Relaxed surfaces of Cu3Ge (Pm-3m)

Miller indices refer to the conventional cell with roughly a = 3.6 Å. A slab's termination, or an adsorbate's site, needn't be the most stable one. Unless it was free, the lattice is the bulk crystal's, which may come from another functional.

A (111) slab (21 Cu and 7 Ge atoms), relaxed in r2SCAN:
28
Lattice="5.194 0 0 2.597 4.4981 0 0 0 26.8625" pbc="T T F"
Ge 5.194 2.999 6.902
Cu 1.286 0.742 7.088
Cu 3.908 0.742 7.088
Cu 2.597 3.013 7.088
Ge 2.597 1.499 9.145
Cu 5.194 1.519 9.183
Cu 3.913 3.738 9.183
Cu 6.475 3.738 9.183
Ge 0 0 11.276
Cu 2.597 0.002 11.308
Cu 1.3 2.248 11.308
Cu 3.894 2.248 11.308
Cu 1.298 0.75 13.431
Cu 3.895 0.75 13.431
Cu 2.597 2.999 13.431
Ge 5.194 2.999 13.431
Ge 2.597 1.499 15.587
Cu 5.194 1.497 15.554
Cu 3.894 3.749 15.554
Cu 6.494 3.749 15.554
Ge 0 0 17.717
Cu 3.913 2.259 17.679
Cu 6.475 2.259 17.679
Cu 5.194 4.478 17.679
Cu 1.311 0.757 19.775
Cu 3.883 0.757 19.775
Cu 2.597 2.984 19.775
Ge 5.194 2.999 19.961

A (221) slab (54 Cu and 18 Ge atoms), relaxed in r2SCAN:
72
Lattice="5.194 0 0 0 15.5819 0 0 0 25.1581" pbc="T T F"
Ge 2.597 14.507 7.106
Cu 0 14.592 7.191
Cu 1.3 12.501 7.795
Cu 3.894 12.501 7.795
Cu 1.283 4.602 7.942
Cu 3.911 4.602 7.942
Ge 2.597 2.529 8.142
Ge 0 10.386 8.112
Cu 0 2.519 8.311
Cu 2.597 10.453 8.33
Cu 1.337 0.426 8.804
Cu 3.857 0.426 8.804
Cu 1.257 8.356 8.848
Cu 3.937 8.356 8.848
Ge 2.597 6.302 9.118
Cu 0 6.176 9.388
Ge 0 13.911 9.572
Cu 2.597 13.88 9.631
Cu 1.305 3.848 10.23
Cu 3.889 3.848 10.23
Cu 1.269 11.702 10.203
Cu 3.925 11.702 10.203
Ge 0 1.642 10.689
Cu 2.597 1.711 10.709
Ge 2.597 9.533 10.67
Cu 0 9.546 10.752
Cu 1.305 7.341 11.256
Cu 3.888 7.341 11.256
Cu 1.299 15.169 11.432
Cu 3.895 15.169 11.432
Ge 0 5.197 11.917
Cu 2.597 5.24 11.867
Ge 2.597 12.999 12.019
Cu 0 13.015 12.063
Cu 1.298 3.03 12.579
Cu 3.895 3.03 12.579
Cu 1.298 10.821 12.579
Cu 3.895 10.821 12.579
Ge 0 8.642 13.139
Cu 2.597 8.626 13.095
Ge 2.597 0.862 13.241
Cu 0 0.82 13.291
Cu 1.298 6.473 13.726
Cu 3.896 6.473 13.726
Cu 1.291 14.301 13.902
Cu 3.902 14.301 13.902
Cu 0 4.349 14.449
Cu 2.597 12.096 14.406
Ge 2.597 4.418 14.469
Ge 0 12.108 14.488
Cu 1.292 2.211 14.928
Cu 3.902 2.211 14.928
Cu 1.328 9.94 14.955
Cu 3.866 9.94 14.955
Cu 0 7.762 15.527
Ge 2.597 7.73 15.587
Cu 2.597 15.466 15.77
Ge 0 15.339 16.04
Cu 1.34 13.285 16.31
Cu 3.854 13.285 16.31
Cu 1.26 5.634 16.354
Cu 3.934 5.634 16.354
Cu 2.597 3.54 16.848
Cu 0 11.189 16.828
Ge 0 3.531 17.016
Ge 2.597 11.255 17.046
Cu 1.314 1.457 17.216
Cu 3.88 1.457 17.216
Cu 1.297 9.141 17.363
Cu 3.897 9.141 17.363
Cu 2.597 7.05 17.967
Ge 0 7.135 18.052

A (110) slab (36 Cu and 12 Ge atoms), relaxed in r2SCAN:
48
Lattice="5.194 0 0 0 7.3454 0 0 0 29.7219" pbc="T T F"
Cu 0 0 7.232
Ge 2.597 0 7.201
Cu 1.334 1.796 8.412
Cu 3.86 1.796 8.412
Cu 1.334 5.549 8.412
Cu 3.86 5.549 8.412
Ge 0 3.673 9.335
Cu 2.597 3.673 9.575
Ge 0 0 9.697
Cu 2.597 0 9.818
Cu 1.289 1.886 10.973
Cu 3.905 1.886 10.973
Cu 1.289 5.459 10.973
Cu 3.905 5.459 10.973
Cu 0 3.673 12.191
Cu 0 0 12.273
Ge 2.597 0 12.285
Ge 2.597 3.673 12.263
Cu 1.292 1.841 13.563
Cu 3.901 1.841 13.563
Cu 1.292 5.504 13.563
Cu 3.901 5.504 13.563
Ge 0 3.673 14.824
Ge 0 0 14.898
Cu 2.597 0 14.851
Cu 2.597 3.673 14.871
Cu 1.292 1.831 16.159
Cu 3.901 1.831 16.159
Cu 1.292 5.514 16.159
Cu 3.901 5.514 16.159
Cu 0 3.673 17.449
Ge 2.597 3.673 17.437
Cu 0 0 17.531
Ge 2.597 0 17.459
Cu 1.289 1.786 18.749
Cu 3.905 1.786 18.749
Cu 1.289 5.559 18.749
Cu 3.905 5.559 18.749
Cu 2.597 3.673 19.904
Ge 0 3.673 20.024
Cu 2.597 0 20.147
Ge 0 0 20.387
Cu 1.334 1.876 21.309
Cu 3.86 1.876 21.309
Cu 1.334 5.469 21.309
Cu 3.86 5.469 21.309
Cu 0 3.673 22.49
Ge 2.597 3.673 22.521

A (211) slab (42 Cu and 14 Ge atoms), relaxed in r2SCAN:
56
Lattice="5.194 0 0 0 12.7225 0 0 0 24.6356" pbc="T T F"
Ge 2.597 11.213 7.163
Cu 0 11.063 7.335
Cu 1.258 0.408 7.856
Cu 3.936 0.408 7.856
Cu 1.294 6.725 8.156
Cu 3.9 6.725 8.156
Ge 0 8.738 8.239
Cu 2.597 8.881 8.306
Ge 0 2.452 8.388
Cu 2.597 2.362 8.638
Cu 1.293 4.359 9.284
Cu 3.901 4.359 9.284
Cu 1.316 10.722 9.401
Cu 3.878 10.722 9.401
Ge 2.597 0.115 9.969
Cu 0 0.091 10.108
Ge 2.597 6.33 10.126
Cu 0 6.351 10.214
Cu 1.294 8.493 10.652
Cu 3.9 8.493 10.652
Cu 1.278 2.171 10.811
Cu 3.916 2.171 10.811
Ge 0 4.236 11.63
Ge 0 10.609 11.566
Cu 2.597 10.594 11.589
Cu 2.597 4.233 11.655
Cu 1.298 0 12.318
Cu 3.895 0 12.318
Cu 1.298 6.361 12.318
Cu 3.895 6.361 12.318
Cu 0 2.129 13.047
Cu 0 8.49 12.981
Ge 2.597 8.486 13.005
Ge 2.597 2.114 13.069
Cu 1.319 10.551 13.825
Cu 3.875 10.551 13.825
Cu 1.303 4.23 13.983
Cu 3.891 4.23 13.983
Cu 2.597 6.372 14.421
Ge 0 6.393 14.509
Cu 2.597 12.631 14.527
Ge 0 12.607 14.667
Cu 1.281 2 15.234
Cu 3.913 2 15.234
Cu 1.304 8.364 15.351
Cu 3.89 8.364 15.351
Cu 0 10.361 15.998
Ge 2.597 10.271 16.248
Cu 0 3.842 16.33
Ge 2.597 3.985 16.396
Cu 1.303 5.997 16.479
Cu 3.891 5.997 16.479
Cu 1.339 12.315 16.78
Cu 3.855 12.315 16.78
Cu 2.597 1.66 17.3
Ge 0 1.51 17.473
